Relaxed structures from a DFT study of Ta at the coincidence interface of Ru(0001) with bcc Ta(110)

They can include metastable forms and reference structures, such as a clean host or a free molecule. Learned potentials proposed many of the starting structures, and made any amorphous part.

A periodic cell (Ru83Ta41), relaxed in r2SCAN with the first 22 atoms held:
124
Lattice="-4.0563 7.0257 0 -6.7605 -7.0257 0 -0.5443 -0.341 24.4468" pbc="T T T"
Ta -5.84 -5.061 20.402
Ta -8.843 -3.606 20.443
Ta -6.482 -2.196 20.449
Ta -9.472 -0.865 20.43
Ta -4.063 -0.865 20.43
Ta -7.08 0.648 20.432
Ta -1.671 0.648 20.432
Ta -4.488 1.965 20.402
Ta -7.491 3.42 20.443
Ta -5.131 4.83 20.449
Ru -6.695 -4.581 22.696
Ru -5.197 -2.349 22.712
Ru -7.977 -2.241 22.729
Ru -2.569 -2.241 22.729
Ru -9.255 0.135 22.736
Ru -3.846 0.135 22.736
Ru -7.994 2.344 22.735
Ru -2.585 2.344 22.735
Ru -5.344 2.445 22.696
Ru -3.846 4.677 22.712
Ru -6.494 -0.021 22.759
Ru -1.085 -0.021 22.759
Ru -6.039 -5.843 0.425
Ru -7.422 -3.502 0.421
Ru -4.71 -3.524 0.41
Ru -8.754 -1.157 0.427
Ru -6.036 -1.188 0.423
Ru -3.347 -1.155 0.419
Ru -7.369 1.161 0.441
Ru -4.686 1.183 0.427
Ru -1.961 1.163 0.444
Ru -6.069 3.524 0.419
Ru -3.358 3.502 0.413
Ru -4.684 5.838 0.423
Ru -6.048 -4.284 2.524
Ru -4.681 -1.958 2.521
Ru -1.99 -1.95 2.522
Ru -7.396 -1.95 2.528
Ru -8.742 0.391 2.531
Ru -6.033 0.383 2.534
Ru -3.332 0.393 2.531
Ru -0.624 0.383 2.538
Ru -7.397 2.735 2.523
Ru -4.698 2.739 2.528
Ru -1.989 2.732 2.531
Ru -3.332 5.07 2.527
Ru -6.046 -5.85 4.654
Ru -7.396 -3.524 4.661
Ru -4.688 -3.512 4.678
Ru -8.743 -1.172 4.689
Ru -6.029 -1.164 4.657
Ru -3.335 -1.172 4.671
Ru -7.382 1.174 4.656
Ru -4.687 1.171 4.67
Ru -1.982 1.173 4.677
Ru -6.039 3.514 4.675
Ru -3.333 3.505 4.663
Ru -4.69 5.862 4.66
Ru -6.036 -4.296 6.819
Ru -7.364 -1.961 6.791
Ru -1.966 -1.954 6.81
Ru -4.677 -1.948 6.815
Ru -8.742 0.403 6.789
Ru -6.046 0.392 6.815
Ru -3.334 0.385 6.814
Ru -0.626 0.393 6.819
Ru -7.387 2.74 6.82
Ru -4.679 2.73 6.818
Ru -1.98 2.749 6.834
Ru -3.343 5.069 6.797
Ru -6.049 -5.857 8.927
Ru -7.376 -3.539 8.95
Ru -4.692 -3.499 8.929
Ru -3.288 -1.189 8.908
Ru -5.997 -1.146 8.931
Ru -7.389 1.193 8.922
Ru -4.691 1.165 8.921
Ru -1.998 1.183 8.93
Ru -6.024 3.509 8.931
Ru -3.343 3.513 8.935
Ru -4.701 5.867 8.927
Ta -8.696 -1.185 8.958
Ru -6.097 0.467 11.045
Ru -5.986 -4.371 11.075
Ru -10.029 -1.906 11.12
Ru -4.602 -1.89 11.059
Ru -8.759 0.32 11.128
Ru -3.364 0.333 11.059
Ru -0.68 0.469 11.061
Ru -4.642 2.657 11.087
Ru -7.426 2.777 11.086
Ru -2.015 2.784 11.09
Ru -5.895 4.993 11.097
Ru -7.184 -2.048 11.174
Ta -7.423 -4.332 13.359
Ta -5.041 -2.948 13.36
Ta -8.09 -1.474 13.398
Ta -2.656 -1.486 13.383
Ta -10.893 -0.168 13.4
Ta -5.477 -0.168 13.374
Ta -8.48 1.342 13.389
Ta -3.047 1.315 13.375
Ta -6.077 2.692 13.356
Ta -3.697 4.055 13.376
Ta -5.943 -5.008 15.736
Ta -8.899 -3.627 15.73
Ta -9.467 -0.805 15.747
Ta -4.057 -0.808 15.729
Ta -7.004 0.585 15.738
Ta -1.599 0.585 15.749
Ta -4.586 2.015 15.726
Ta -7.551 3.395 15.729
Ta -6.494 -2.212 15.754
Ta -5.146 4.812 15.753
Ta -7.398 -4.326 18.057
Ta -4.993 -2.908 18.073
Ta -7.955 -1.527 18.076
Ta -2.549 -1.528 18.074
Ta -10.95 -0.098 18.076
Ta -5.538 -0.1 18.069
Ta -8.493 1.301 18.074
Ta -3.087 1.301 18.073
Ta -6.045 2.699 18.052
Ta -3.641 4.119 18.075

A periodic cell (Ru83Ta41), relaxed in r2SCAN with the first 22 atoms held:
124
Lattice="-4.0563 7.0257 0 -6.7605 -7.0257 0 -0.5443 -0.341 24.4468" pbc="T T T"
Ta -5.84 -5.061 20.402
Ta -8.843 -3.606 20.443
Ta -6.482 -2.196 20.449
Ta -9.472 -0.865 20.43
Ta -4.063 -0.865 20.43
Ta -7.08 0.648 20.432
Ta -1.671 0.648 20.432
Ta -4.488 1.965 20.402
Ta -7.491 3.42 20.443
Ta -5.131 4.83 20.449
Ru -6.695 -4.581 22.696
Ru -5.197 -2.349 22.712
Ru -7.977 -2.241 22.729
Ru -2.569 -2.241 22.729
Ru -9.255 0.135 22.736
Ru -3.846 0.135 22.736
Ru -7.994 2.344 22.735
Ru -2.585 2.344 22.735
Ru -5.344 2.445 22.696
Ru -3.846 4.677 22.712
Ru -6.494 -0.021 22.759
Ru -1.085 -0.021 22.759
Ru -6.041 -5.839 0.423
Ru -7.424 -3.498 0.419
Ru -4.711 -3.521 0.414
Ru -8.757 -1.152 0.417
Ru -6.039 -1.186 0.426
Ru -3.348 -1.152 0.42
Ru -7.371 1.165 0.441
Ru -4.688 1.186 0.425
Ru -1.964 1.165 0.442
Ru -6.071 3.529 0.42
Ru -3.359 3.505 0.421
Ru -4.688 5.84 0.425
Ru -6.051 -4.281 2.525
Ru -4.687 -1.952 2.526
Ru -7.4 -1.946 2.528
Ru -1.991 -1.946 2.53
Ru -8.744 0.399 2.525
Ru -6.038 0.387 2.531
Ru -3.337 0.397 2.534
Ru -0.627 0.389 2.527
Ru -7.404 2.735 2.523
Ru -4.7 2.745 2.532
Ru -1.994 2.735 2.529
Ru -3.335 5.072 2.526
Ru -6.044 -5.846 4.667
Ru -7.393 -3.502 4.663
Ru -4.695 -3.507 4.676
Ru -8.741 -1.162 4.659
Ru -6.044 -1.167 4.672
Ru -3.34 -1.165 4.677
Ru -7.397 1.178 4.67
Ru -4.69 1.171 4.656
Ru -1.992 1.169 4.661
Ru -6.052 3.523 4.664
Ru -3.342 3.518 4.694
Ru -4.698 5.862 4.658
Ru -6.041 -4.287 6.815
Ru -7.39 -1.954 6.815
Ru -1.969 -1.956 6.819
Ru -4.687 -1.944 6.82
Ru -8.749 0.396 6.813
Ru -6.052 0.4 6.809
Ru -3.339 0.402 6.821
Ru -0.643 0.403 6.808
Ru -7.396 2.748 6.819
Ru -4.704 2.73 6.799
Ru -1.978 2.74 6.801
Ru -3.332 5.096 6.798
Ru -6.057 -5.852 8.922
Ru -7.37 -3.499 8.931
Ru -4.698 -3.492 8.931
Ru -8.693 -1.163 8.913
Ru -6.043 -1.157 8.922
Ru -3.303 -1.175 8.91
Ru -4.708 1.147 8.927
Ru -7.419 1.199 8.924
Ru -2.009 1.175 8.929
Ru -6.068 3.512 8.94
Ru -4.702 5.89 8.929
Ta -3.356 3.535 8.992
Ru -6.132 0.465 11.048
Ru -6.013 -4.346 11.079
Ru -7.268 -2.007 11.083
Ru -4.643 -1.874 11.061
Ru -10.05 -1.819 11.114
Ru -8.792 0.365 11.058
Ru -3.385 0.353 11.066
Ru -0.713 0.487 11.072
Ru -4.684 2.653 11.144
Ru -7.433 2.799 11.097
Ru -5.899 5.007 11.085
Ru -2.006 2.817 11.158
Ta -7.406 -4.326 13.376
Ta -5.005 -2.961 13.359
Ta -8.048 -1.486 13.39
Ta -2.642 -1.472 13.376
Ta -10.864 -0.169 13.393
Ta -5.461 -0.162 13.376
Ta -8.452 1.321 13.375
Ta -3.041 1.309 13.394
Ta -6.071 2.704 13.375
Ta -3.659 4.042 13.368
Ta -5.927 -5.016 15.734
Ta -8.888 -3.635 15.741
Ta -6.482 -2.217 15.743
Ta -9.447 -0.815 15.735
Ta -4.046 -0.807 15.73
Ta -6.992 0.583 15.742
Ta -4.579 2.015 15.737
Ta -7.543 3.398 15.735
Ta -5.13 4.81 15.746
Ta -1.582 0.578 15.75
Ta -7.392 -4.331 18.058
Ta -4.988 -2.907 18.072
Ta -7.948 -1.529 18.074
Ta -2.542 -1.528 18.073
Ta -10.94 -0.104 18.072
Ta -5.532 -0.1 18.07
Ta -8.488 1.299 18.072
Ta -3.08 1.299 18.076
Ta -6.043 2.699 18.055
Ta -3.636 4.117 18.075

A periodic cell (Ru83Ta41), relaxed in r2SCAN with the first 22 atoms held:
124
Lattice="-4.0563 7.0257 0 -6.7605 -7.0257 0 -0.5443 -0.341 24.4468" pbc="T T T"
Ta -5.84 -5.061 20.402
Ta -8.843 -3.606 20.443
Ta -6.482 -2.196 20.449
Ta -9.472 -0.865 20.43
Ta -4.063 -0.865 20.43
Ta -7.08 0.648 20.432
Ta -1.671 0.648 20.432
Ta -4.488 1.965 20.402
Ta -7.491 3.42 20.443
Ta -5.131 4.83 20.449
Ru -6.695 -4.581 22.696
Ru -5.197 -2.349 22.712
Ru -7.977 -2.241 22.729
Ru -2.569 -2.241 22.729
Ru -9.255 0.135 22.736
Ru -3.846 0.135 22.736
Ru -7.994 2.344 22.735
Ru -2.585 2.344 22.735
Ru -5.344 2.445 22.696
Ru -3.846 4.677 22.712
Ru -6.494 -0.021 22.759
Ru -1.085 -0.021 22.759
Ru -6.043 -5.846 0.425
Ru -7.425 -3.506 0.428
Ru -4.714 -3.527 0.412
Ru -8.76 -1.159 0.419
Ru -6.04 -1.193 0.422
Ru -3.352 -1.159 0.419
Ru -7.373 1.158 0.439
Ru -4.689 1.18 0.425
Ru -1.964 1.159 0.443
Ru -6.074 3.521 0.421
Ru -3.362 3.499 0.412
Ru -4.689 5.834 0.425
Ru -6.057 -4.292 2.532
Ru -7.403 -1.957 2.527
Ru -4.692 -1.964 2.526
Ru -1.995 -1.956 2.527
Ru -8.748 0.386 2.524
Ru -6.04 0.38 2.527
Ru -3.341 0.383 2.527
Ru -0.632 0.377 2.536
Ru -7.403 2.723 2.524
Ru -4.707 2.734 2.526
Ru -1.996 2.725 2.53
Ru -3.339 5.061 2.527
Ru -6.054 -5.871 4.654
Ru -7.403 -3.526 4.693
Ru -4.695 -3.516 4.666
Ru -8.763 -1.181 4.659
Ru -6.038 -1.177 4.657
Ru -3.349 -1.185 4.672
Ru -7.401 1.159 4.671
Ru -4.698 1.164 4.667
Ru -1.992 1.152 4.659
Ru -6.052 3.501 4.677
Ru -3.355 3.51 4.662
Ru -4.694 5.846 4.677
Ru -6.035 -4.315 6.796
Ru -7.392 -1.957 6.792
Ru -4.699 -1.971 6.821
Ru -1.986 -1.972 6.813
Ru -8.76 0.371 6.81
Ru -6.055 0.384 6.811
Ru -3.35 0.371 6.812
Ru -0.65 0.391 6.82
Ru -7.407 2.724 6.82
Ru -4.696 2.718 6.816
Ru -2.011 2.714 6.8
Ru -3.334 5.059 6.824
Ru -6.057 -5.902 8.933
Ru -4.684 -3.5 8.94
Ru -8.733 -1.194 8.907
Ru -6.025 -1.17 8.929
Ru -3.322 -1.204 8.906
Ru -2.026 1.142 8.928
Ru -7.432 1.161 8.923
Ru -4.708 1.151 8.925
Ru -6.05 3.48 8.931
Ru -3.389 3.511 8.932
Ru -4.691 5.848 8.927
Ta -7.409 -3.549 8.982
Ru -5.973 -4.41 11.147
Ru -10.048 -1.91 11.064
Ru -4.65 -1.913 11.072
Ru -8.79 0.302 11.071
Ru -3.398 0.312 11.065
Ru -6.13 0.446 11.052
Ru -0.729 0.447 11.061
Ru -4.681 2.639 11.086
Ru -2.075 2.734 11.133
Ru -7.432 2.757 11.079
Ru -5.923 4.981 11.079
Ru -7.27 -2.055 11.151
Ta -7.396 -4.281 13.355
Ta -4.997 -2.913 13.385
Ta -8.032 -1.427 13.403
Ta -2.617 -1.441 13.38
Ta -10.844 -0.13 13.382
Ta -5.438 -0.125 13.384
Ta -8.438 1.366 13.377
Ta -3.028 1.352 13.374
Ta -6.043 2.736 13.359
Ta -3.647 4.101 13.371
Ta -5.917 -4.982 15.738
Ta -8.877 -3.596 15.729
Ta -9.448 -0.775 15.746
Ta -4.028 -0.78 15.73
Ta -6.983 0.612 15.742
Ta -1.572 0.612 15.743
Ta -4.564 2.042 15.735
Ta -7.523 3.421 15.732
Ta -5.117 4.84 15.745
Ta -6.469 -2.183 15.756
Ta -7.387 -4.311 18.054
Ta -4.979 -2.893 18.075
Ta -7.944 -1.512 18.077
Ta -2.534 -1.513 18.072
Ta -10.936 -0.083 18.071
Ta -5.525 -0.085 18.07
Ta -8.479 1.315 18.074
Ta -3.073 1.316 18.074
Ta -6.034 2.712 18.054
Ta -3.63 4.133 18.073

A periodic cell (Ru83Ta41), relaxed in r2SCAN with the first 22 atoms held:
124
Lattice="-4.0563 7.0257 0 -6.7605 -7.0257 0 -0.5443 -0.341 24.4468" pbc="T T T"
Ta -5.84 -5.061 20.402
Ta -8.843 -3.606 20.443
Ta -6.482 -2.196 20.449
Ta -9.472 -0.865 20.43
Ta -4.063 -0.865 20.43
Ta -7.08 0.648 20.432
Ta -1.671 0.648 20.432
Ta -4.488 1.965 20.402
Ta -7.491 3.42 20.443
Ta -5.131 4.83 20.449
Ru -6.695 -4.581 22.696
Ru -5.197 -2.349 22.712
Ru -7.977 -2.241 22.729
Ru -2.569 -2.241 22.729
Ru -9.255 0.135 22.736
Ru -3.846 0.135 22.736
Ru -7.994 2.344 22.735
Ru -2.585 2.344 22.735
Ru -5.344 2.445 22.696
Ru -3.846 4.677 22.712
Ru -6.494 -0.021 22.759
Ru -1.085 -0.021 22.759
Ru -6.051 -5.842 0.424
Ru -7.434 -3.502 0.42
Ru -4.722 -3.526 0.413
Ru -8.768 -1.156 0.416
Ru -6.05 -1.19 0.423
Ru -3.359 -1.156 0.419
Ru -7.383 1.163 0.443
Ru -4.699 1.183 0.426
Ru -6.082 3.524 0.421
Ru -3.371 3.502 0.412
Ru -4.7 5.837 0.423
Ru -1.976 1.162 0.45
Ru -6.072 -4.287 2.532
Ru -4.708 -1.961 2.522
Ru -2.011 -1.952 2.529
Ru -7.418 -1.949 2.521
Ru -8.762 0.39 2.525
Ru -6.058 0.381 2.53
Ru -3.355 0.391 2.533
Ru -0.649 0.382 2.535
Ru -7.421 2.73 2.529
Ru -4.72 2.739 2.532
Ru -2.013 2.729 2.53
Ru -3.353 5.068 2.518
Ru -6.067 -5.85 4.653
Ru -7.416 -3.514 4.667
Ru -4.724 -3.518 4.676
Ru -8.776 -1.175 4.673
Ru -6.07 -1.173 4.671
Ru -3.366 -1.184 4.661
Ru -7.425 1.166 4.67
Ru -4.726 1.177 4.656
Ru -2.017 1.167 4.687
Ru -6.072 3.509 4.681
Ru -3.378 3.513 4.663
Ru -4.722 5.844 4.658
Ru -6.083 -4.307 6.824
Ru -7.421 -1.96 6.812
Ru -4.724 -1.957 6.814
Ru -2.013 -1.955 6.819
Ru -8.787 0.385 6.813
Ru -6.086 0.397 6.808
Ru -3.39 0.376 6.794
Ru -0.664 0.388 6.791
Ru -7.434 2.73 6.822
Ru -4.716 2.721 6.825
Ru -2.025 2.745 6.797
Ru -3.373 5.07 6.815
Ru -6.077 -5.857 8.93
Ru -7.413 -3.522 8.939
Ru -4.747 -3.509 8.927
Ru -8.767 -1.185 8.906
Ru -6.075 -1.157 8.915
Ru -3.357 -1.213 8.913
Ru -7.465 1.172 8.929
Ru -4.773 1.159 8.934
Ru -6.076 3.491 8.928
Ru -3.404 3.535 8.942
Ru -4.725 5.85 8.922
Ta -2.054 1.181 8.987
Ru -5.985 5.003 11.048
Ru -6.066 -4.366 11.089
Ru -7.318 -2.013 11.056
Ru -4.711 -1.895 11.057
Ru -8.852 0.33 11.071
Ru -3.49 0.296 11.119
Ru -6.189 0.463 11.091
Ru -4.697 2.658 11.085
Ru -7.483 2.773 11.073
Ru -2.066 2.831 11.148
Ru -3.351 5.153 11.074
Ru -0.798 0.459 11.163
Ta -6.031 2.747 13.346
Ta -7.359 -4.286 13.381
Ta -4.958 -2.938 13.363
Ta -8.006 -1.445 13.38
Ta -2.578 -1.433 13.384
Ta -10.807 -0.127 13.412
Ta -5.41 -0.126 13.389
Ta -8.396 1.343 13.367
Ta -2.971 1.351 13.374
Ta -3.619 4.084 13.377
Ta -5.892 -4.996 15.734
Ta -8.857 -3.61 15.735
Ta -6.442 -2.192 15.736
Ta -9.401 -0.795 15.75
Ta -4.005 -0.784 15.726
Ta -6.954 0.605 15.746
Ta -4.548 2.04 15.73
Ta -7.508 3.42 15.727
Ta -5.093 4.835 15.739
Ta -1.546 0.602 15.761
Ta -7.375 -4.318 18.056
Ta -4.969 -2.896 18.071
Ta -7.926 -1.519 18.073
Ta -2.521 -1.515 18.07
Ta -10.919 -0.09 18.077
Ta -5.513 -0.088 18.067
Ta -8.467 1.313 18.074
Ta -3.064 1.312 18.077
Ta -6.025 2.711 18.053
Ta -3.618 4.127 18.073

A periodic cell (Ru83Ta41), relaxed in r2SCAN with the first 22 atoms held:
124
Lattice="-4.0563 7.0257 0 -6.7605 -7.0257 0 -0.5443 -0.341 24.4468" pbc="T T T"
Ta -5.84 -5.061 20.402
Ta -8.843 -3.606 20.443
Ta -6.482 -2.196 20.449
Ta -9.472 -0.865 20.43
Ta -4.063 -0.865 20.43
Ta -7.08 0.648 20.432
Ta -1.671 0.648 20.432
Ta -4.488 1.965 20.402
Ta -7.491 3.42 20.443
Ta -5.131 4.83 20.449
Ru -6.695 -4.581 22.696
Ru -5.197 -2.349 22.712
Ru -7.977 -2.241 22.729
Ru -2.569 -2.241 22.729
Ru -9.255 0.135 22.736
Ru -3.846 0.135 22.736
Ru -7.994 2.344 22.735
Ru -2.585 2.344 22.735
Ru -5.344 2.445 22.696
Ru -3.846 4.677 22.712
Ru -6.494 -0.021 22.759
Ru -1.085 -0.021 22.759
Ru -6.045 -5.843 0.427
Ru -7.429 -3.504 0.421
Ru -4.717 -3.526 0.414
Ru -8.763 -1.158 0.417
Ru -6.045 -1.191 0.425
Ru -3.356 -1.158 0.418
Ru -7.377 1.161 0.443
Ru -4.694 1.181 0.432
Ru -1.969 1.16 0.442
Ru -6.078 3.522 0.419
Ru -3.365 3.499 0.411
Ru -4.692 5.834 0.422
Ru -6.062 -4.288 2.532
Ru -7.411 -1.956 2.524
Ru -4.698 -1.961 2.527
Ru -2.001 -1.953 2.52
Ru -8.757 0.387 2.526
Ru -6.046 0.381 2.536
Ru -3.347 0.389 2.532
Ru -0.635 0.378 2.529
Ru -7.411 2.727 2.529
Ru -4.711 2.736 2.532
Ru -2.003 2.728 2.528
Ru -3.344 5.067 2.52
Ru -6.06 -5.86 4.667
Ru -7.414 -3.523 4.678
Ru -4.708 -3.517 4.68
Ru -8.764 -1.176 4.672
Ru -6.055 -1.186 4.661
Ru -3.36 -1.187 4.659
Ru -7.419 1.173 4.658
Ru -4.708 1.167 4.684
Ru -1.997 1.17 4.658
Ru -6.069 3.507 4.667
Ru -3.347 3.511 4.662
Ru -4.704 5.848 4.672
Ru -6.059 -4.303 6.822
Ru -7.406 -1.966 6.809
Ru -4.705 -1.95 6.824
Ru -1.999 -1.966 6.81
Ru -8.766 0.384 6.811
Ru -6.083 0.38 6.791
Ru -3.347 0.376 6.789
Ru -0.661 0.388 6.809
Ru -7.411 2.724 6.828
Ru -4.707 2.735 6.799
Ru -2.015 2.722 6.824
Ru -3.352 5.069 6.815
Ru -6.077 -5.88 8.923
Ru -7.42 -3.542 8.924
Ru -4.717 -3.505 8.932
Ru -8.735 -1.186 8.903
Ru -6.067 -1.191 8.932
Ru -3.327 -1.209 8.916
Ru -7.468 1.175 8.94
Ru -2.011 1.183 8.927
Ru -6.073 3.501 8.936
Ru -3.35 3.527 8.936
Ru -4.71 5.854 8.924
Ta -4.728 1.148 8.969
Ru -6.027 -4.372 11.073
Ru -7.306 -2.055 11.061
Ru -4.675 -1.88 11.073
Ru -8.83 0.322 11.061
Ru -3.382 0.308 11.119
Ru -0.736 0.452 11.076
Ru -4.665 2.666 11.145
Ru -7.448 2.77 11.079
Ru -2.058 2.758 11.083
Ru -5.94 4.997 11.075
Ru -3.317 5.136 11.065
Ru -6.216 0.421 11.158
Ta -7.381 -4.285 13.348
Ta -4.98 -2.941 13.36
Ta -8.002 -1.433 13.367
Ta -2.602 -1.441 13.392
Ta -10.829 -0.135 13.387
Ta -5.385 -0.113 13.416
Ta -8.415 1.347 13.371
Ta -2.989 1.361 13.402
Ta -6.045 2.736 13.378
Ta -3.629 4.093 13.371
Ta -5.905 -4.987 15.728
Ta -8.866 -3.609 15.725
Ta -6.457 -2.19 15.734
Ta -9.422 -0.788 15.727
Ta -4.012 -0.786 15.743
Ta -6.969 0.609 15.749
Ta -4.553 2.038 15.747
Ta -7.517 3.419 15.733
Ta -5.104 4.836 15.748
Ta -1.552 0.604 15.755
Ta -7.38 -4.315 18.051
Ta -4.977 -2.897 18.071
Ta -7.936 -1.516 18.069
Ta -2.527 -1.517 18.078
Ta -10.926 -0.088 18.069
Ta -5.519 -0.088 18.073
Ta -8.476 1.313 18.073
Ta -3.066 1.313 18.08
Ta -6.03 2.709 18.059
Ta -3.622 4.13 18.074

A periodic cell (Ru83Ta41), relaxed in r2SCAN with the first 22 atoms held:
124
Lattice="-4.0563 7.0257 0 -6.7605 -7.0257 0 -0.5443 -0.341 24.4468" pbc="T T T"
Ta -5.84 -5.061 20.402
Ta -8.843 -3.606 20.443
Ta -6.482 -2.196 20.449
Ta -9.472 -0.865 20.43
Ta -4.063 -0.865 20.43
Ta -7.08 0.648 20.432
Ta -1.671 0.648 20.432
Ta -4.488 1.965 20.402
Ta -7.491 3.42 20.443
Ta -5.131 4.83 20.449
Ru -6.695 -4.581 22.696
Ru -5.197 -2.349 22.712
Ru -7.977 -2.241 22.729
Ru -2.569 -2.241 22.729
Ru -9.255 0.135 22.736
Ru -3.846 0.135 22.736
Ru -7.994 2.344 22.735
Ru -2.585 2.344 22.735
Ru -5.344 2.445 22.696
Ru -3.846 4.677 22.712
Ru -6.494 -0.021 22.759
Ru -1.085 -0.021 22.759
Ru -6.038 -5.838 0.427
Ru -7.421 -3.497 0.42
Ru -4.71 -3.52 0.413
Ru -8.756 -1.151 0.418
Ru -6.038 -1.184 0.432
Ru -3.348 -1.15 0.417
Ru -7.371 1.167 0.442
Ru -4.687 1.188 0.426
Ru -1.962 1.167 0.443
Ru -6.07 3.529 0.417
Ru -3.357 3.505 0.411
Ru -4.686 5.841 0.424
Ru -6.049 -4.277 2.532
Ru -4.684 -1.951 2.527
Ru -7.396 -1.943 2.528
Ru -1.986 -1.944 2.522
Ru -8.74 0.398 2.532
Ru -6.034 0.389 2.535
Ru -3.333 0.398 2.53
Ru -0.624 0.391 2.533
Ru -7.396 2.739 2.523
Ru -1.991 2.736 2.526
Ru -4.696 2.751 2.526
Ru -3.335 5.074 2.52
Ru -6.037 -5.842 4.673
Ru -7.388 -3.514 4.662
Ru -4.693 -3.512 4.666
Ru -8.749 -1.156 4.661
Ru -6.036 -1.163 4.687
Ru -3.328 -1.156 4.659
Ru -7.401 1.182 4.655
Ru -4.676 1.185 4.655
Ru -1.984 1.177 4.672
Ru -6.039 3.522 4.676
Ru -3.336 3.523 4.676
Ru -4.684 5.864 4.671
Ru -6.031 -4.274 6.829
Ru -7.393 -1.952 6.792
Ru -4.665 -1.941 6.798
Ru -1.969 -1.944 6.811
Ru -8.734 0.395 6.821
Ru -6.04 0.421 6.787
Ru -3.336 0.394 6.816
Ru -0.635 0.408 6.813
Ru -7.391 2.748 6.82
Ru -4.678 2.745 6.82
Ru -1.981 2.745 6.821
Ru -3.324 5.09 6.814
Ru -6.036 -5.846 8.924
Ru -7.392 -3.526 8.939
Ru -4.683 -3.494 8.931
Ru -8.727 -1.167 8.909
Ru -3.265 -1.155 8.919
Ru -7.423 1.206 8.935
Ru -4.667 1.188 8.928
Ru -2.008 1.191 8.931
Ru -6.034 3.521 8.933
Ru -3.33 3.552 8.926
Ru -4.671 5.876 8.923
Ta -6.028 -1.137 8.964
Ru -5.992 -4.33 11.073
Ru -7.261 -2.003 11.146
Ru -10.033 -1.872 11.076
Ru -4.617 -1.874 11.126
Ru -8.776 0.344 11.067
Ru -3.378 0.346 11.076
Ru -0.682 0.499 11.051
Ru -6.094 0.552 11.128
Ru -4.637 2.71 11.061
Ru -7.43 2.8 11.082
Ru -2.026 2.787 11.082
Ru -5.897 5.023 11.101
Ta -6.064 2.684 13.35
Ta -7.426 -4.345 13.358
Ta -5.02 -3.004 13.382
Ta -8.078 -1.493 13.41
Ta -2.661 -1.498 13.396
Ta -10.896 -0.184 13.376
Ta -5.485 -0.224 13.399
Ta -8.459 1.296 13.381
Ta -3.062 1.305 13.374
Ta -3.677 4.047 13.359
Ta -5.939 -5.021 15.728
Ta -8.904 -3.642 15.73
Ta -9.473 -0.816 15.742
Ta -4.05 -0.826 15.743
Ta -7.007 0.564 15.746
Ta -1.597 0.573 15.738
Ta -4.589 1.997 15.722
Ta -7.539 3.377 15.739
Ta -5.141 4.798 15.746
Ta -6.491 -2.231 15.757
Ta -7.4 -4.333 18.053
Ta -4.991 -2.915 18.078
Ta -7.957 -1.534 18.077
Ta -2.544 -1.536 18.075
Ta -10.948 -0.105 18.071
Ta -5.538 -0.109 18.073
Ta -8.495 1.294 18.073
Ta -3.085 1.294 18.069
Ta -6.045 2.688 18.054
Ta -3.642 4.111 18.071
